Relaxed point defects in Bi3SbTe6 (P21/m)

Each is one defect in a periodic cell, named by the atoms that it adds and removes. Nearby atoms may have rearranged, and its site needn't be the most stable one. Unless it was free, the lattice is the bulk crystal's, which may come from another functional.

Na in place of one Sb atom (Bi18NaSb5Te36, charge -2), relaxed in r2SCAN+rVV10:
60
Lattice="13.0187 0 -0.0185 0 13.0211 0 -4.3224 0 12.6018" pbc="T T T"
Sb 10.707 5.441 0.354
Sb 10.623 9.875 0.358
Te 4.7 1.084 0.941
Te 4.663 5.435 0.888
Te 4.665 9.723 0.883
Te 12.233 7.649 1.466
Te 12.31 3.412 1.564
Te 12.285 11.83 1.576
Bi 6.908 7.578 1.711
Bi 6.964 3.17 1.796
Bi 6.934 11.998 1.793
Te 8.889 1.063 2.543
Te 8.96 5.414 2.621
Te 8.916 9.754 2.645
Te 1.968 1.117 3.329
Te 2.125 5.514 3.444
Te 2.12 9.743 3.444
Bi -0.885 1.14 4.128
Bi -0.735 5.439 4.147
Bi -0.74 9.841 4.162
Te 5.629 3.249 4.862
Te 5.635 7.587 4.853
Te 5.62 11.941 4.862
Bi 2.621 3.261 5.572
Bi 2.616 11.972 5.575
Bi 2.619 7.62 5.663
Te -0.467 3.272 6.21
Te -0.472 12.007 6.209
Te 9.088 1.061 6.315
Te 9.107 5.374 6.312
Te -0.446 7.624 6.26
Te 9.12 9.77 6.31
Bi 6.039 1.086 7.079
Bi 6.061 5.43 7.066
Bi 6.07 9.76 7.059
Te 3.024 1.108 7.806
Te 3.059 5.385 7.824
Te 3.075 9.853 7.832
Bi 9.541 7.561 8.308
Bi 9.491 3.205 8.366
Bi 9.503 11.911 8.372
Te 6.686 3.242 9.281
Te 6.723 7.583 9.259
Te 6.692 11.922 9.274
Te -0.279 3.244 9.932
Te -0.262 7.57 9.869
Te -0.266 11.923 9.913
Bi 1.751 1.089 10.849
Bi 1.781 5.398 10.823
Bi 1.782 9.765 10.816
Te -3.541 1.051 11.13
Te -3.509 5.397 11.074
Te -3.519 9.725 11.057
Te 3.917 7.584 11.634
Te 3.88 3.245 11.659
Te 3.898 11.917 11.668
Sb -1.916 3.223 12.284
Sb -1.765 7.522 12.271
Sb -1.9 11.823 12.252
Na 6.397 1.12 12.489

Na in place of one Sb atom (Bi18NaSb5Te36), relaxed in r2SCAN+rVV10:
60
Lattice="13.0187 0 -0.0185 0 13.0211 0 -4.3224 0 12.6018" pbc="T T T"
Sb 10.225 9.689 0.336
Sb 10.832 5.408 0.356
Te 4.726 0.925 0.909
Te 4.676 9.491 0.903
Te 4.859 5.043 0.984
Te 12.176 7.674 1.535
Te 12.379 3.362 1.601
Te 11.388 12.215 1.604
Bi 7.067 3.016 1.692
Bi 6.907 7.29 1.773
Bi 6.779 11.678 1.79
Te 9.021 5.191 2.617
Te 9.128 0.425 2.736
Te 8.768 9.458 2.738
Te 2.009 1.222 3.344
Te 1.933 9.939 3.342
Te 2.181 5.632 3.395
Bi -0.665 5.544 4.113
Bi -0.789 1.363 4.298
Bi -0.868 9.953 4.312
Te 5.71 3.367 4.827
Te 5.651 7.712 4.848
Te 5.642 12.021 4.833
Bi 2.713 3.417 5.549
Bi 2.635 12.092 5.527
Bi 2.617 7.784 5.575
Te 9.144 1.28 6.264
Te -0.352 3.485 6.314
Te 9.114 5.595 6.283
Te -0.43 7.747 6.267
Te 9.111 9.921 6.301
Te -0.423 12.131 6.296
Bi 6.074 1.228 7.049
Bi 6.053 5.582 7.034
Bi 6.04 9.882 7.085
Te 3.081 1.226 7.771
Te 3.04 5.582 7.772
Te 3.065 9.95 7.813
Bi 9.532 3.45 8.298
Bi 9.52 7.764 8.321
Bi 9.572 12.139 8.281
Te 6.724 3.346 9.221
Te 6.767 12.039 9.248
Te 6.716 7.693 9.265
Te -0.217 11.703 9.889
Te -0.304 3.086 9.98
Te -0.305 7.372 9.973
Bi 1.756 0.946 10.797
Bi 1.719 5.213 10.796
Bi 1.82 9.561 10.808
Te -3.57 5.32 11.121
Te -3.407 0.911 11.17
Te -3.548 9.701 11.192
Te 3.929 3.062 11.59
Te 3.975 7.42 11.693
Te 3.871 11.756 11.684
Na 6.534 1.256 11.915
Sb -1.987 7.504 12.287
Sb -1.694 11.739 12.29
Sb -1.962 3.114 12.377

Na in place of one Sb atom (Bi18NaSb5Te36, charge -1, atomic moments summing to 0.6 μB), relaxed in r2SCAN+rVV10:
60
Lattice="13.0187 0 -0.0185 0 13.0211 0 -4.3224 0 12.6018" pbc="T T T"
Sb 10.722 5.441 0.365
Sb 10.642 9.858 0.353
Te 4.718 1.084 0.932
Te 4.663 5.44 0.913
Te 4.689 9.746 0.896
Te 12.255 7.644 1.492
Te 12.305 3.398 1.598
Te 12.259 11.852 1.583
Bi 6.926 7.593 1.723
Bi 6.958 3.198 1.803
Bi 6.965 12.004 1.784
Te 8.953 1.095 2.5
Te 8.961 5.43 2.628
Te 8.937 9.761 2.646
Te 1.966 1.113 3.333
Te 2.052 5.508 3.418
Te 2.103 9.745 3.425
Bi -0.887 1.128 4.16
Bi -0.794 5.448 4.208
Bi -0.754 9.85 4.158
Te 5.616 3.255 4.849
Te 5.622 11.904 4.835
Te 5.622 7.576 4.858
Bi 2.611 3.257 5.565
Bi 2.607 7.622 5.641
Bi 2.62 11.969 5.554
Te -0.466 3.26 6.243
Te -0.458 11.995 6.227
Te 9.081 1.052 6.255
Te 9.088 5.397 6.297
Te -0.447 7.644 6.273
Te 9.102 9.76 6.313
Bi 6.028 1.068 7.033
Bi 6.03 5.431 7.074
Bi 6.055 9.742 7.062
Te 3.03 1.097 7.789
Te 3.034 5.393 7.822
Te 3.056 9.837 7.817
Bi 9.5 3.202 8.305
Bi 9.532 7.559 8.316
Bi 9.509 11.915 8.345
Te 6.699 3.201 9.247
Te 6.713 7.572 9.266
Te 6.698 11.926 9.256
Te -0.251 3.239 9.923
Te -0.252 7.563 9.88
Te -0.256 11.919 9.929
Bi 1.793 5.392 10.843
Bi 1.779 9.753 10.821
Bi 1.774 1.079 10.851
Te -3.502 1.059 11.109
Te -3.503 5.39 11.075
Te -3.525 9.734 11.063
Te 3.906 3.241 11.68
Te 3.936 7.578 11.653
Te 3.924 11.909 11.666
Na 6.463 1.096 12.295
Sb -1.873 3.232 12.269
Sb -1.783 7.531 12.266
Sb -1.903 11.836 12.264

Na in place of one Sb atom (Bi18NaSb5Te36), relaxed in HSE06:
60
Lattice="13.0187 0 -0.0185 0 13.0211 0 -4.3224 0 12.6018" pbc="T T T"
Sb 10.804 5.408 0.421
Sb 10.221 9.681 0.396
Te 4.748 0.919 0.878
Te 4.692 9.506 0.863
Te 4.899 5.04 0.962
Te 12.156 7.664 1.522
Te 12.395 3.408 1.611
Te 11.315 12.197 1.597
Bi 7.064 3.025 1.672
Bi 6.917 7.317 1.756
Bi 6.789 11.689 1.784
Te 8.992 5.216 2.608
Te 9.123 0.4 2.742
Te 8.756 9.489 2.745
Te 2.019 1.238 3.364
Te 2.171 5.625 3.408
Te 1.955 9.932 3.377
Bi -0.643 5.547 4.124
Bi -0.753 1.356 4.294
Bi -0.819 9.947 4.317
Te 5.701 3.373 4.863
Te 5.651 7.714 4.882
Te 5.643 12.025 4.862
Bi 2.648 12.102 5.528
Bi 2.717 3.419 5.554
Bi 2.624 7.773 5.576
Te -0.43 7.746 6.238
Te 9.136 1.26 6.286
Te -0.355 3.475 6.284
Te 9.108 5.578 6.314
Te 9.108 9.908 6.324
Te -0.417 12.123 6.274
Bi 6.059 1.23 7.047
Bi 6.037 5.586 7.03
Bi 6.023 9.888 7.082
Te 3.085 1.231 7.744
Te 3.039 5.578 7.739
Te 3.063 9.949 7.781
Bi 9.495 3.43 8.297
Bi 9.484 7.75 8.314
Bi 9.533 12.122 8.269
Te 6.724 3.343 9.206
Te 6.714 7.694 9.239
Te 6.769 12.046 9.232
Te -0.213 11.709 9.893
Te -0.293 3.088 9.99
Te -0.287 7.369 9.983
Bi 1.745 0.938 10.811
Bi 1.714 5.218 10.809
Bi 1.811 9.568 10.82
Te -3.55 5.312 11.132
Te -3.37 0.916 11.157
Te -3.503 9.679 11.192
Te 3.904 3.055 11.601
Te 3.942 7.428 11.716
Te 3.837 11.73 11.718
Na 6.563 1.309 11.947
Sb -1.96 7.493 12.244
Sb -1.694 11.733 12.243
Sb -1.954 3.125 12.317

Na in place of one Sb atom (Bi18NaSb5Te36, charge -1, atomic moments summing to 0.6 μB), relaxed in HSE06:
60
Lattice="13.0187 0 -0.0185 0 13.0211 0 -4.3224 0 12.6018" pbc="T T T"
Sb 10.706 5.457 0.43
Sb 10.653 9.834 0.419
Te 4.744 1.088 0.906
Te 4.675 5.448 0.872
Te 4.706 9.751 0.864
Te 12.247 7.64 1.498
Te 12.3 3.436 1.599
Te 12.266 11.802 1.594
Bi 6.912 7.596 1.706
Bi 6.975 3.185 1.789
Bi 6.981 12.017 1.777
Te 8.949 1.102 2.51
Te 8.938 5.443 2.627
Te 8.92 9.761 2.639
Te 1.968 1.119 3.348
Te 2.042 5.498 3.417
Te 2.105 9.75 3.43
Bi -0.839 1.133 4.176
Bi -0.767 5.456 4.223
Bi -0.72 9.85 4.171
Te 5.612 3.25 4.883
Te 5.62 7.576 4.898
Te 5.62 11.907 4.873
Bi 2.633 11.967 5.549
Bi 2.623 3.263 5.564
Bi 2.606 7.623 5.622
Te -0.465 3.264 6.221
Te -0.441 7.646 6.25
Te -0.454 12 6.204
Te 9.085 1.048 6.289
Te 9.081 5.395 6.326
Te 9.102 9.752 6.34
Bi 6.018 1.068 7.038
Bi 6.012 5.43 7.074
Bi 6.037 9.741 7.063
Te 3.036 1.099 7.754
Te 3.035 5.399 7.784
Te 3.052 9.829 7.777
Bi 9.464 3.204 8.301
Bi 9.493 7.556 8.317
Bi 9.473 11.907 8.336
Te 6.7 3.201 9.233
Te 6.714 7.573 9.243
Te 6.699 11.92 9.24
Te -0.246 3.235 9.932
Te -0.237 7.566 9.873
Te -0.254 11.922 9.933
Bi 1.781 5.404 10.848
Bi 1.764 9.751 10.831
Bi 1.768 1.078 10.862
Te -3.467 1.057 11.101
Te -3.479 5.394 11.097
Te -3.498 9.733 11.071
Te 3.877 3.245 11.697
Te 3.896 7.581 11.67
Te 3.896 11.906 11.695
Sb -1.872 3.231 12.217
Sb -1.774 7.531 12.208
Sb -1.9 11.837 12.21
Na 6.476 1.065 12.326

Na in place of one Sb atom (Bi18NaSb5Te36, charge -2), relaxed in HSE06:
60
Lattice="13.0187 0 -0.0185 0 13.0211 0 -4.3224 0 12.6018" pbc="T T T"
Sb 10.701 5.449 0.414
Sb 10.629 9.851 0.42
Te 4.668 5.447 0.848
Te 4.668 9.723 0.845
Te 4.731 1.086 0.911
Te 12.218 7.648 1.47
Te 12.327 3.456 1.562
Te 12.291 11.778 1.587
Bi 6.894 7.582 1.694
Bi 6.98 3.158 1.782
Bi 6.952 12.007 1.783
Te 8.865 1.063 2.57
Te 8.936 5.428 2.612
Te 8.902 9.749 2.639
Te 1.971 1.122 3.346
Te 2.125 5.51 3.453
Te 2.118 9.754 3.455
Bi -0.84 1.15 4.142
Bi -0.708 5.446 4.154
Bi -0.713 9.843 4.172
Te 5.625 3.245 4.894
Te 5.629 7.585 4.89
Te 5.618 11.94 4.895
Bi 2.635 3.267 5.573
Bi 2.617 7.621 5.642
Bi 2.63 11.973 5.574
Te -0.461 3.281 6.186
Te -0.438 7.626 6.237
Te -0.47 12.012 6.184
Te 9.098 5.376 6.335
Te 9.109 9.764 6.34
Te 9.084 1.056 6.35
Bi 6.024 1.084 7.082
Bi 6.038 5.429 7.065
Bi 6.043 9.756 7.062
Te 3.029 1.11 7.773
Te 3.054 5.392 7.786
Te 3.065 9.851 7.793
Bi 9.504 7.56 8.307
Bi 9.462 3.211 8.356
Bi 9.47 11.906 8.368
Te 6.725 7.581 9.238
Te 6.692 3.243 9.261
Te 6.691 11.916 9.255
Te -0.268 3.232 9.939
Te -0.243 7.569 9.86
Te -0.259 11.925 9.921
Bi 1.768 5.403 10.83
Bi 1.768 9.76 10.826
Bi 1.754 1.084 10.862
Te -3.506 1.055 11.127
Te -3.481 5.398 11.084
Te -3.493 9.725 11.07
Te 3.859 3.247 11.679
Te 3.88 7.581 11.657
Te 3.872 11.906 11.69
Sb -1.91 3.227 12.226
Sb -1.749 7.521 12.211
Sb -1.896 11.823 12.202
Na 6.408 1.105 12.552
